Relaxed surfaces of Mg5TeSe4 (I-4m2)

Miller indices refer to the conventional cell with roughly a = 4.3 Å, c = 30.3 Å. A slab's termination, or an adsorbate's site, needn't be the most stable one. Unless it was free, the lattice is the bulk crystal's, which may come from another functional.

A (1 1 10) slab (25 Mg, 20 Se and 5 Te atoms), relaxed in r2SCAN+rVV10:
50
Lattice="6.0442 0 0 0 21.2873 0 0 0 23.1534" pbc="T T F"
Te 4.46 6.468 6.819
Se 4.49 1.869 7.124
Se 4.571 10.695 7.267
Se 4.541 14.865 7.332
Se 4.513 19.009 7.366
Mg 5.55 4.091 7.526
Mg 5.884 8.614 7.657
Mg 5.795 12.781 7.832
Mg 5.756 21.116 7.795
Mg 5.785 16.94 7.892
Mg 3.072 1.893 9.237
Te 1.61 4.238 9.261
Mg 3.194 6.516 9.285
Se 1.64 8.569 9.435
Mg 3.172 10.651 9.392
Se 1.65 12.736 9.501
Mg 3.152 14.831 9.463
Mg 3.136 19.004 9.503
Se 1.595 21.083 9.487
Se 1.629 16.914 9.575
Se 4.61 6.446 11.484
Mg 0.107 8.532 11.504
Se 4.635 10.624 11.547
Te 4.58 2.063 11.577
Mg 0.098 4.355 11.563
Mg 0.13 12.706 11.577
Se 4.635 14.789 11.607
Mg 0.107 16.881 11.65
Mg 0.098 21.057 11.59
Se 4.61 18.966 11.669
Se 1.629 8.499 13.578
Se 1.595 4.329 13.666
Mg 3.136 6.409 13.651
Mg 3.152 10.582 13.691
Se 1.65 12.677 13.652
Se 1.64 16.844 13.718
Mg 3.172 14.762 13.762
Mg 3.072 2.232 13.917
Mg 3.194 18.897 13.868
Te 1.61 21.175 13.892
Mg 5.785 8.472 15.261
Mg 5.795 12.632 15.322
Mg 5.756 4.297 15.358
Mg 5.884 16.798 15.497
Mg 5.55 0.034 15.628
Se 4.513 6.404 15.787
Se 4.541 10.548 15.821
Se 4.571 14.718 15.886
Se 4.49 2.257 16.03
Te 4.46 18.945 16.334

A (100) slab (25 Mg, 20 Se and 5 Te atoms), relaxed in r2SCAN+rVV10:
50
Lattice="4.2739 0 0 0 29.9878 0 0 0 22.8679" pbc="T T F"
Te 0 22.547 6.772
Se 0 4.259 7.101
Se 0 10.78 7.057
Se 0 16.449 7.09
Se 0 28.545 7.099
Mg 2.137 9.561 7.473
Mg 2.137 3.08 7.607
Mg 2.137 15.266 7.6
Mg 2.137 21.161 7.619
Mg 2.137 27.362 7.603
Mg 0 24.026 9.107
Mg 0 5.681 9.212
Te 2.137 7.432 9.189
Mg 0 17.819 9.23
Mg 0 12.017 9.285
Se 2.137 19.274 9.304
Se 2.137 25.472 9.284
Mg 0 29.835 9.296
Se 2.137 1.288 9.383
Se 2.137 13.458 9.365
Mg 2.137 2.829 11.434
Se 0 4.309 11.434
Mg 2.137 9.072 11.434
Se 0 10.547 11.434
Mg 2.137 14.97 11.434
Se 0 16.435 11.434
Mg 2.137 20.703 11.434
Te 0 22.446 11.434
Mg 2.137 26.891 11.434
Se 0 28.357 11.434
Se 2.137 1.288 13.485
Se 2.137 13.458 13.503
Mg 0 12.017 13.583
Mg 0 17.819 13.638
Se 2.137 19.274 13.564
Se 2.137 25.472 13.583
Mg 0 29.835 13.572
Mg 0 5.681 13.656
Te 2.137 7.432 13.679
Mg 0 24.026 13.761
Mg 2.137 21.161 15.249
Mg 2.137 3.08 15.261
Mg 2.137 15.266 15.268
Mg 2.137 27.362 15.265
Mg 2.137 9.561 15.395
Se 0 4.259 15.766
Se 0 10.78 15.811
Se 0 16.449 15.778
Se 0 28.545 15.769
Te 0 22.547 16.096

A (101) slab (15 Mg, 12 Se and 3 Te atoms), relaxed in r2SCAN+rVV10 with the first 10 atoms held:
30
Lattice="4.2739 0 0 -2.137 15.1454 0 0 0 26.3221" pbc="T T F"
Mg 2.137 8.224 11.391
Se 0 9.662 11.596
Mg 2.137 13.939 12.206
Se 2.137 0.219 12.409
Mg 0 4.509 13.02
Te 2.137 6.216 13.264
Mg 0 10.79 13.915
Se 2.137 12.213 14.118
Mg 2.137 1.34 14.727
Se 0 2.77 14.931
Se 0 10.589 7.251
Mg 2.137 9.393 7.516
Se 2.137 0.943 8.086
Mg 2.137 14.849 8.43
Te 2.137 6.94 8.768
Mg 0 5.493 9.555
Mg 0 11.417 9.699
Se 2.137 12.8 9.9
Mg 2.137 1.88 10.461
Se 0 3.331 10.709
Se 0 8.955 15.685
Mg 2.137 7.481 15.848
Mg 2.137 13.279 16.525
Se 0 14.687 16.542
Mg 0 4.053 17.37
Mg 0 10.463 17.731
Te 2.137 5.695 17.815
Se 2.137 11.565 18.391
Mg 2.137 1.172 18.513
Se 0 2.206 19.161

A (118) slab (50 Mg, 40 Se and 10 Te atoms), relaxed in r2SCAN+rVV10 with the first 38 atoms held:
100
Lattice="12.0885 0 0 3.0221 19.26 0 0 0 26.0836" pbc="T T F"
Se 1.511 2.017 11.057
Se 7.555 2.017 11.057
Mg 6.044 19.209 11.33
Mg 12.088 19.209 11.33
Se 4.533 17.137 11.601
Se 10.577 17.137 11.601
Mg 6.044 15.058 11.865
Mg 12.088 15.058 11.865
Te 4.533 12.767 11.96
Te 10.577 12.767 11.96
Mg 6.044 10.477 12.054
Mg 12.088 10.477 12.054
Se 4.533 8.398 12.319
Se 10.577 8.398 12.319
Mg 6.044 6.325 12.589
Mg 12.088 6.325 12.589
Se 4.533 4.257 12.863
Se 10.577 4.257 12.863
Mg 6.044 2.189 13.136
Mg 12.088 2.189 13.136
Se 4.533 0.12 13.409
Se 10.577 0.12 13.409
Mg 3.022 17.312 13.683
Mg 9.066 17.312 13.683
Se 7.555 15.24 13.953
Se 13.6 15.24 13.953
Mg 3.022 13.161 14.218
Mg 9.066 13.161 14.218
Te 7.555 10.87 14.312
Te 13.6 10.87 14.312
Mg 3.022 8.58 14.407
Mg 9.066 8.58 14.407
Se 1.511 6.501 14.672
Se 7.555 6.501 14.672
Mg 3.022 4.428 14.942
Mg 9.066 4.428 14.942
Se 1.511 2.361 15.216
Se 7.555 2.361 15.216
Te 3.926 16.835 6.819
Te 10.609 16.739 6.927
Mg 13.252 17.103 7.437
Se 4.338 12.239 7.539
Se 10.34 12.127 7.597
Mg 5.213 14.583 7.743
Mg 11.361 14.348 7.912
Se 4.434 8.049 8.068
Se 10.477 8.01 8.072
Mg 5.611 10.235 8.31
Mg 11.667 10.172 8.368
Se 4.435 3.896 8.607
Se 10.464 3.875 8.582
Mg 5.672 6.036 8.862
Mg 11.717 6.01 8.863
Se 7.431 18.991 9.205
Se 13.576 18.999 9.237
Mg 11.787 1.922 9.31
Mg 5.637 1.857 9.383
Te 7.445 14.84 9.432
Mg 9.158 17.142 9.357
Te 13.589 14.846 9.542
Mg 3.318 17.194 9.453
Mg 2.962 12.462 9.651
Mg 8.904 12.47 9.679
Se 7.526 10.312 9.974
Se 13.608 10.339 10.001
Mg 3.037 8.238 10.178
Mg 9.072 8.24 10.178
Se 1.53 6.165 10.527
Se 7.578 6.164 10.531
Mg 3.047 4.08 10.722
Mg 9.084 4.068 10.724
Mg 3.034 0.283 15.539
Mg 9.089 0.32 15.556
Se 4.557 17.427 15.726
Se 10.573 17.523 15.742
Mg 6.042 15.323 16.098
Mg 12.07 15.455 16.091
Se 10.519 13.416 16.293
Mg 11.749 6.679 16.417
Se 4.429 13.147 16.398
Mg 5.817 6.447 16.453
Mg 11.722 11.187 16.736
Te 4.522 8.791 16.824
Mg 2.944 10.94 16.844
Mg 6.369 10.985 16.825
Mg 5.646 2.473 16.871
Mg 11.706 2.583 16.872
Te 10.304 8.867 16.871
Se 4.366 4.589 17.119
Se 10.428 4.679 17.076
Mg 8.648 17.632 17.396
Mg 14.77 17.75 17.397
Se 4.385 0.508 17.676
Se 10.476 0.592 17.665
Mg 8.589 13.47 18.035
Mg 2.492 13.737 18.074
Se 7.379 15.665 18.193
Se 13.397 15.868 18.232
Se 13.444 11.587 18.583
Se 7.582 11.448 18.85
